Relaxed structures: amorphous As45S50Se5

A learned potential made each cell by melting and quenching, and DFT then relaxed it at 0 K.

A cell of the glass, with its volume free (As44S49Se5), relaxed in r2SCAN+rVV10:
98
Lattice="13.8283 0 0 0 13.8283 0 0 0 13.8283" pbc="T T T"
S 3.297 13.242 0.133
S 8.87 1.981 0.211
S 11.92 0.171 0.349
As 5.88 8.956 0.406
As 5.218 12.092 0.379
S 0.952 1.84 0.451
As 1.519 4.051 0.493
S 11.759 9.422 0.891
As 9.004 7.008 1.13
Se 10.209 4.86 1.171
As 12.699 2.011 1.384
As 4.145 1.007 1.532
S 5.178 7.113 1.536
S 4.381 10.265 1.483
As 6.91 5.671 1.591
S 7.769 9.577 1.602
S 1.271 9.527 2.055
S 5.888 13.476 2.081
S 2.927 4.141 2.273
As 0.79 11.761 2.256
As 13.001 9.113 2.822
S 9.727 7.501 3.212
S 13.136 0.894 3.299
As 2.485 0.606 3.436
As 10.844 5.514 3.388
As 8.403 2.89 3.509
As 6.837 10.6 3.451
As 1.563 5.411 3.563
S 12.83 11.208 3.636
S 9.891 1.156 3.653
S 2.5 12.176 3.678
S 8.866 11.465 3.976
As 5.096 2.613 4.145
As 11.689 2.081 4.603
As 3.55 6.395 4.716
S 9.341 4.465 4.803
S 6.6 8.8 4.849
S 7.035 2.007 5.118
S 3.884 1.006 5.161
S 1.135 3.885 5.214
S 12.981 6.497 5.556
As 4.275 4.309 5.873
S 5.994 12.097 5.89
As 8.263 12.417 5.946
As 13.468 8.641 6.193
S 11.321 9.335 6.217
As 0.333 0.295 6.335
S 11.911 0.608 6.367
S 6.224 5.249 6.458
S 2.455 6.916 6.605
As 6.281 9.984 6.737
As 0.67 5.397 6.827
As 0.048 11.742 7.014
S 8.404 10.563 7.346
S 2.218 11.576 7.565
As 9.072 2.34 7.669
S 11.985 3.734 7.791
As 5.429 2.039 8.361
S 10.248 6.726 8.43
Se 7.447 0.756 8.539
Se 1.097 1.124 8.474
S 13.487 8.281 8.463
As 11.255 8.805 8.484
As 6.214 4.465 8.59
S 8.388 4.14 8.858
As 2.822 13.303 8.916
Se 12.756 12.006 9.138
As 11.094 2.117 9.156
S 2.764 4.385 9.311
As 11.846 5.404 9.362
S 5.144 7.588 9.549
As 7.593 9.317 9.938
As 2.216 6.47 10.041
As 4.108 9.612 9.964
As 0.635 10.88 10.436
S 4.916 1.968 10.595
S 5.944 10.762 10.601
S 9.215 10.719 10.7
As 10.505 3.807 10.912
S 2.126 12.535 10.943
As 1.604 3.544 11.089
S 10.233 0.239 11.293
As 7.034 2.018 11.393
S 0.652 5.575 11.452
As 4.182 6.806 11.504
Se 11.574 7.963 11.592
S 7.999 7.847 11.67
As 12.314 0.777 11.99
S 3.307 8.877 12.001
S 7.037 13.674 12.037
S 12.292 3.109 12.183
As 9.626 9.246 12.38
S 13.343 11.126 12.396
S 3.171 3.761 12.821
As 13.226 8.942 13.093
As 8.959 13.705 13.212
S 7.042 4.871 13.286
As 6.684 2.69 13.767

A cell of the glass, with its volume free (As46S51Se5), relaxed in r2SCAN+rVV10:
102
Lattice="13.9619 0 0 0 13.9619 0 0 0 13.9619" pbc="T T T"
As 3.668 0.728 0.042
As 9.297 12.328 0.05
As 13.613 11.445 0.05
S 2.111 2.39 0.224
S 10.79 6.165 0.193
As 4.526 9.986 0.377
As 8.017 10.158 0.369
S 7.614 4.746 0.592
As 4.299 6.285 1.116
As 11.102 8.235 1.068
S 10.149 2.898 1.164
As 2.022 7.323 1.257
S 1.291 12.288 1.356
S 6.244 10.939 1.515
S 12.727 0.727 1.732
As 9.571 5.005 1.736
S 1.187 5.361 2.098
Se 9.3 13.586 2.076
As 6.981 0.448 2.235
As 12.159 2.871 2.225
As 8.951 8.787 2.243
S 4.015 0.808 2.279
As 2.911 2.866 2.296
As 6.289 4.016 2.311
S 12.18 7.532 2.969
As 0.834 11.115 3.26
S 7.431 2.386 3.4
As 5.033 7.011 3.424
S 10.102 10.295 3.468
S 2.751 9.938 3.613
Se 1.035 2.265 3.73
S 6.851 5.702 3.74
S 11.358 2.586 4.332
As 1.616 6.041 4.257
S 5.135 12.321 4.349
S 3.784 5.475 4.526
As 11.619 9.018 4.569
S 1.556 12.707 4.688
As 12.218 4.611 4.796
As 3.289 11.374 5.317
S 8.158 13.185 5.274
As 1.481 3.844 5.543
S 10.227 5.37 5.66
S 11.596 12.744 5.818
S 6.898 9.925 6.028
As 10.117 7.592 6.061
As 6.356 12.122 6.213
S 13.615 7.425 6.31
S 13.451 3.929 6.571
S 2.974 8.354 6.758
As 9.576 12.415 6.844
As 5.634 1.67 6.915
As 0.924 9.222 6.89
S 3.578 0.598 6.968
S 5.078 3.865 7.155
As 12.743 12.502 7.728
Se 0.166 0.52 7.816
As 11.885 7.364 7.789
S 9.635 0.332 8.091
As 7.773 9.573 8.116
S 1.711 5.679 8.278
As 3.653 6.793 8.285
S 11.936 9.562 8.374
S 6.806 7.532 8.554
S 8.981 3.529 8.656
S 2.525 11.801 8.692
As 4.095 13.481 8.903
S 6.105 1.536 9.14
S 6.332 10.925 9.226
As 2.321 3.692 9.287
As 5.98 3.855 9.25
As 9.563 5.646 9.28
As 0.122 9.663 9.27
S 12.069 3.125 9.49
As 11.175 13.566 9.51
As 1.07 13.19 9.713
S 3.641 8.152 10.095
S 9.863 11.851 10.303
S 2.734 0.589 10.416
S 0.174 7.714 10.354
S 8.809 2.539 10.481
S 4.115 4.342 10.48
As 5.796 7.622 10.598
As 11.501 4.927 10.7
As 13.619 2.229 10.873
As 11.272 10.324 11.106
S 1.062 3.967 11.155
S 8.448 5.779 11.221
As 6.643 9.973 11.251
S 9.991 8.859 11.829
As 9.606 3.984 12.006
Se 4.566 10.868 12.099
As 0.006 8.324 12.578
S 1.035 10.353 12.563
S 13.42 13.245 12.63
S 12.662 2.7 12.867
S 7.532 13.191 12.895
S 1.771 6.951 13.021
S 5.399 2.038 13.166
As 11.843 0.671 13.602
As 7.405 1.312 13.851
Se 5.63 7.875 13.885

A cell of the glass, with its volume free (As44S49Se5), relaxed in r2SCAN+rVV10:
98
Lattice="13.765 0 0 0 13.765 0 0 0 13.765" pbc="T T T"
As 13.375 9.243 0.026
As 2.546 7.246 0.209
S 1.03 0.896 0.423
As 7.53 8.725 0.395
As 6.367 2.857 0.491
S 4.547 1.478 0.621
Se 9.717 11.244 0.799
As 5.982 13.48 0.852
As 9.98 8.869 1.004
S 1.527 9.086 1.215
S 11.939 0.18 1.934
As 0.212 13.048 1.916
S 2.905 5.937 2.001
S 12.265 6.48 2.092
As 4.856 6.963 2.534
As 5.102 10.394 2.607
Se 0.559 3.561 3.097
S 8.678 6.457 3.059
S 3.547 11.972 3.073
As 12.849 8.244 3.299
As 9.162 8.693 3.392
As 11.167 12.571 3.539
S 9.423 3.487 3.607
S 4.12 8.724 3.809
S 0.849 0.08 4.021
As 5.226 13.208 4.045
S 9.484 0.208 4.073
As 12.745 5.151 4.054
S 6.524 11.33 4.13
S 3.628 2.303 4.193
S 5.256 5.508 4.186
S 10.966 8.629 4.657
As 10.692 2.016 4.831
As 9.626 5.408 4.827
S 0.261 6.897 4.765
As 2.045 3.729 4.943
S 6.761 2.153 5.222
As 12.926 13.208 5.292
As 6.588 6.96 5.374
As 13.434 10.778 5.753
As 4.731 1.908 6.195
S 4.567 13.386 6.202
S 7.878 5.404 6.329
As 0.707 2.373 6.598
As 2.346 8.982 6.586
S 1.729 11.174 6.587
As 8.003 0.901 6.71
S 12.936 3.932 6.668
S 9.809 2.281 6.901
As 4.814 9.397 7.134
S 10.238 10.838 7.161
S 5.349 7.201 7.272
S 12.105 7.216 7.709
As 0.454 6.346 7.774
As 12.316 10.831 8.017
As 3.258 4.656 8.169
S 2.198 2.667 8.334
S 7.25 11.878 8.398
S 12.074 13.113 8.371
S 6.922 1.566 8.62
S 1.56 8.267 8.573
As 8.847 10.441 8.967
As 0.175 0.266 9.165
S 5.202 4.227 9.225
S 9.257 6.92 9.335
S 4.813 9.453 9.384
As 11.381 6.354 9.659
As 2.972 10.69 9.758
S 0.351 5.541 9.931
S 3.855 12.795 9.864
As 7.244 13.549 9.977
S 9.489 0.044 10.164
S 13.065 2.078 10.219
S 9.483 3.446 10.324
As 2.598 5.604 10.387
As 8.249 5.284 10.597
As 10.165 11.754 10.698
S 0.574 12.574 10.934
As 4.646 2.822 10.964
S 11.743 7.977 11.281
S 2.606 3.617 11.494
As 2.548 13.621 11.479
As 0.169 7.883 11.69
As 11.078 3.772 11.93
S 7.991 9.318 12.017
S 2.981 10.049 11.97
As 11.997 1.41 12.111
S 5.898 4.062 12.415
As 8.427 11.46 12.475
As 9.229 6.081 12.827
S 5.329 12.034 12.975
Se 13.1 11.402 13.09
Se 0.626 6.022 13.203
As 3.071 11.868 13.238
Se 7.74 0.983 13.518
S 13.391 2.288 13.744
S 9.694 4.035 13.708
S 7.201 6.555 13.717

A cell of the glass, with its volume free (As46S51Se5), relaxed in r2SCAN+rVV10:
102
Lattice="13.9127 0 0 0 13.9127 0 0 0 13.9127" pbc="T T T"
S 10.39 3.708 0.147
S 11.346 8.429 0.337
S 5.704 0.583 0.49
As 2.513 2.606 0.594
S 9.273 0.642 0.663
S 0.261 2.65 0.809
As 6.999 11.525 0.799
As 0.51 12.104 0.763
S 12.594 13.309 0.882
As 4.507 11.986 1.046
As 6.749 3.545 1.231
Se 4.125 9.542 1.542
As 7.951 5.706 1.617
As 7.396 13.88 1.723
As 0.79 8.71 1.85
S 2.309 0.718 1.956
As 9.82 4.199 2.284
As 3.172 6.471 2.332
As 10.995 9.57 2.254
S 0.834 6.523 2.412
S 7.515 10.266 2.558
As 11.508 5.945 2.841
S 13.082 9.726 3.063
As 4.152 0.842 3.232
S 11.749 1.664 3.191
S 4.672 12.513 3.203
As 12.049 13.321 3.191
Se 3.363 4.302 3.387
Se 9.987 7.715 3.436
As 5.804 3.98 3.557
S 6.804 6.005 3.569
As 8.825 11.848 3.661
As 4.187 9.532 3.975
S 2.067 10.365 4.193
S 0.183 13.061 4.167
S 3.691 7.35 4.332
As 0.874 1.311 4.431
S 8.744 2.324 5.006
S 11.697 5.22 4.985
S 2.953 0.844 5.216
S 9.629 10.433 5.247
S 7.405 12.761 5.151
As 11.005 2.008 5.347
As 12.393 7.306 5.725
S 10.923 13.676 5.848
As 1.956 10.853 6.413
S 13.853 1.69 6.536
S 6.737 9.72 6.793
As 8.255 11.421 6.792
S 5.999 1.655 6.974
S 13.901 9.845 7.037
S 4.422 12.494 7.037
As 8.276 1.578 7.102
S 5.649 5.839 7.083
S 10.764 8.044 7.139
S 3.482 9.283 7.095
As 12.845 13.678 7.136
Se 13.905 6.219 7.255
As 3.38 5.758 7.524
S 2.763 3.544 7.596
As 5.058 10.59 8.107
As 6.016 13.648 8.146
S 8.77 3.513 8.171
As 0.743 8.217 8.453
S 11.894 0.925 8.848
As 6.812 6.136 8.948
As 11.401 6.951 9.084
S 2.272 0.698 9.157
As 9.481 9.953 9.453
As 10.319 13.382 9.613
S 0.137 3.511 9.716
S 3.324 6.203 9.736
As 2.343 3 9.757
Se 11.528 11.287 9.804
As 5.09 7.665 9.907
S 1.958 11.441 9.942
S 13.016 8.289 9.99
As 5.085 0.778 10.202
As 0.744 13.364 10.227
As 5.949 4.252 10.313
As 8.196 3.147 10.391
S 9.845 7.971 10.455
S 7.377 1.049 10.602
S 7.863 10.683 10.911
S 11.007 4.845 11.041
S 5.179 12.659 11.293
S 13.537 2.513 11.408
S 10.697 0.413 11.661
As 3.295 11.586 11.788
S 5.511 7.442 12.083
As 6.613 5.441 12.378
S 2.958 1.287 12.624
As 1.732 13.378 12.607
S 1.96 4.897 12.738
As 9.005 13.312 12.728
S 13.824 10.727 12.938
As 0.013 4.127 13.027
As 11.481 5.405 13.008
As 8.414 10.02 13.018
S 10.128 11.377 13.387
As 13.475 8.581 13.594
S 5.153 4.411 13.777

A cell of the glass, with its volume free (As44S49Se5), relaxed in r2SCAN+rVV10:
98
Lattice="13.8075 0 0 0 13.8075 0 0 0 13.8075" pbc="T T T"
As 5.143 4.328 0.125
Se 6.87 2.696 0.17
S 10.446 11.992 0.158
As 11.682 1.464 0.264
As 2.257 2.352 0.347
As 8.669 13.401 0.352
As 11.895 9.177 0.719
As 11.254 6.767 0.854
As 9.57 10.042 0.938
As 3.704 7.735 0.998
S 3.993 9.93 1.148
S 6.357 5.923 1.221
S 3.667 3.465 1.727
S 1.544 7.408 1.655
S 9.323 7.166 1.949
Se 13.395 12.926 2.132
As 8.282 5.126 2.188
As 13.308 4.704 2.506
S 0.05 2.461 2.712
S 5.921 11.99 2.651
S 12.553 9.38 2.897
S 2.875 0.076 2.974
As 1.589 11.995 3.121
S 6.728 8.749 3.292
As 4.873 10.078 3.269
As 11.844 11.487 3.33
As 2.451 6.226 3.377
As 11.809 2.073 3.595
S 11.342 4.336 3.565
S 5.785 1.353 3.702
As 4.757 13.207 4.171
S 8.875 13.341 4.192
S 7.787 5.466 4.368
S 0.517 5.607 4.368
As 5.973 6.854 4.425
As 7.707 1.349 4.897
S 3.099 7.825 4.882
As 0.827 12.641 5.381
S 12.666 11.502 5.453
As 1.241 8.961 5.607
S 12.582 1.84 5.703
S 3.628 4.007 5.752
As 2.087 2.404 5.998
Se 2.322 11.001 6.344
As 9.029 12.741 6.418
S 6.632 7.287 6.576
Se 8.217 10.488 6.677
As 5.861 10.926 6.663
As 10.592 1.77 6.815
S 7.213 0.252 6.85
S 3.395 0.845 6.991
S 10.027 3.918 7.06
S 12.554 6.408 7.223
As 5.004 8.645 7.393
As 5.058 3.94 7.506
As 0.979 6.096 7.67
S 0.866 2.963 7.849
S 1.336 8.356 7.767
As 11.456 4.99 8.556
As 4.256 1.901 8.741
As 11.719 12.95 8.701
S 11.414 1.4 8.875
S 4.345 5.567 8.87
S 9.85 6.532 8.963
S 0.174 13.007 8.972
As 5.947 11.209 9.154
S 12.288 9.873 9.339
As 8.232 4.989 9.454
S 5.933 8.93 9.46
S 3.763 11.757 9.475
As 2.088 2.63 9.697
As 0.471 10.905 9.752
S 0.957 6.038 9.951
As 2.856 4.889 10.463
S 9.19 9.654 10.764
S 10.998 12.75 10.815
S 9.509 3.741 10.893
As 11.225 10.514 11.24
Se 7.215 6.117 11.349
As 2.733 9.039 11.297
S 6.19 0.136 11.54
As 3.839 11.305 11.723
As 7.836 12.479 12.006
As 13.27 3.478 12.078
As 0.193 11.299 12.237
S 13.281 1.238 12.417
S 3.736 1.973 12.406
S 10.666 6.772 12.446
S 2.103 12.494 12.463
As 9.023 5.125 12.612
S 3.806 7.512 12.57
S 0.94 9.243 12.682
As 8.351 9.044 12.78
S 9.695 1.263 13.025
S 6.794 10.727 13.035
S 1.295 4.21 13.258
As 5.336 0.824 13.512
S 11.656 3.709 13.712

A cell of the glass, with its volume free (As46S51Se5), relaxed in r2SCAN+rVV10:
102
Lattice="13.9591 0 0 0 13.9591 0 0 0 13.9591" pbc="T T T"
S 5.614 0.737 0.273
S 5.37 9.368 0.724
S 7.939 3.33 0.849
S 13.106 0.55 0.865
As 13.934 9.304 1.019
S 9.77 13.733 1.16
As 11.165 1.63 1.311
S 1.84 8.033 1.272
As 3.248 9.927 1.35
As 12.138 7.674 1.52
S 2.801 1.516 1.619
S 4.468 6.071 1.577
Se 8.478 10.291 1.578
As 4.941 2.39 1.723
As 6.368 13.499 2.041
As 13.221 5.517 2.225
S 11.12 4.66 2.348
As 6.583 6.299 2.355
S 4.406 12.465 2.476
As 6.559 9.171 2.644
As 11.6 11.678 2.584
As 1.74 3.021 2.876
As 13.544 10.3 3.302
S 5.931 1.278 3.491
As 3.533 6.1 3.595
S 3.39 9.647 3.581
As 9.619 10.492 3.679
As 5.146 10.998 4.025
S 3.495 3.706 4.067
As 7.421 3.889 4.082
As 0.391 13.051 4.05
S 12.088 13.204 4.22
Se 9.331 2.29 4.393
S 13.704 5.514 4.448
S 5.504 6.501 4.54
S 8.469 12.297 4.468
As 10.651 4.291 4.596
S 12.538 8.735 4.596
Se 0.674 1.556 4.761
S 8.799 5.606 4.762
As 0.562 7.605 4.815
S 3.132 13.115 5.97
As 2.757 1.384 6.134
S 6.374 3.386 6.124
S 1.668 10.255 6.18
As 1.043 12.414 6.456
S 10.594 11.391 6.749
As 8.374 11.836 6.7
S 7.632 9.694 6.861
As 5.259 5.122 7.02
S 0.703 7.184 7.047
S 10.586 7.014 7.14
S 5.926 0.711 7.502
S 6.959 6.545 7.59
S 12.216 0.525 7.774
As 0.4 9.301 7.815
S 12.349 4.175 7.94
As 9.98 0.416 8.103
Se 1.353 1.561 8.089
As 5.812 10.129 8.129
As 10.228 5.071 8.259
As 6.775 2.431 8.797
As 5.475 7.681 8.818
S 5.074 3.932 9.009
As 11.105 11.262 8.975
As 11.449 7.882 9.085
As 12.335 2.317 9.246
S 2.139 9.337 9.273
As 5.962 13.286 9.302
As 3.486 12.903 9.526
S 10.062 2.128 9.599
As 3.198 1.397 9.725
S 9.936 9.468 9.711
S 9.617 12.753 9.741
S 10.489 6.195 10.252
As 6.66 10.254 10.526
S 6.852 7.981 10.582
S 6.303 1.112 10.673
S 0.208 6.891 10.715
As 0.518 12.018 10.75
As 1.621 3.826 11.092
As 1.294 8.789 11.302
S 13.379 10.1 11.275
S 4.518 10.164 11.339
S 12.856 13.407 11.435
Se 8.291 3.965 11.544
S 1.908 1.608 11.56
As 5.731 5.522 11.837
As 4.001 12.343 11.871
S 3.737 6.603 12.129
S 13.556 3.967 12.153
S 1.895 11.987 12.598
S 4.824 3.597 12.659
As 0.025 6.073 12.838
As 8.633 2.043 13.035
As 2.894 4.72 13.095
S 10.88 2.439 13.179
S 10.339 12.949 13.342
S 11.895 6.753 13.407
As 12.607 12.671 13.574
As 8.717 5.147 13.661
S 6.923 6.494 13.657
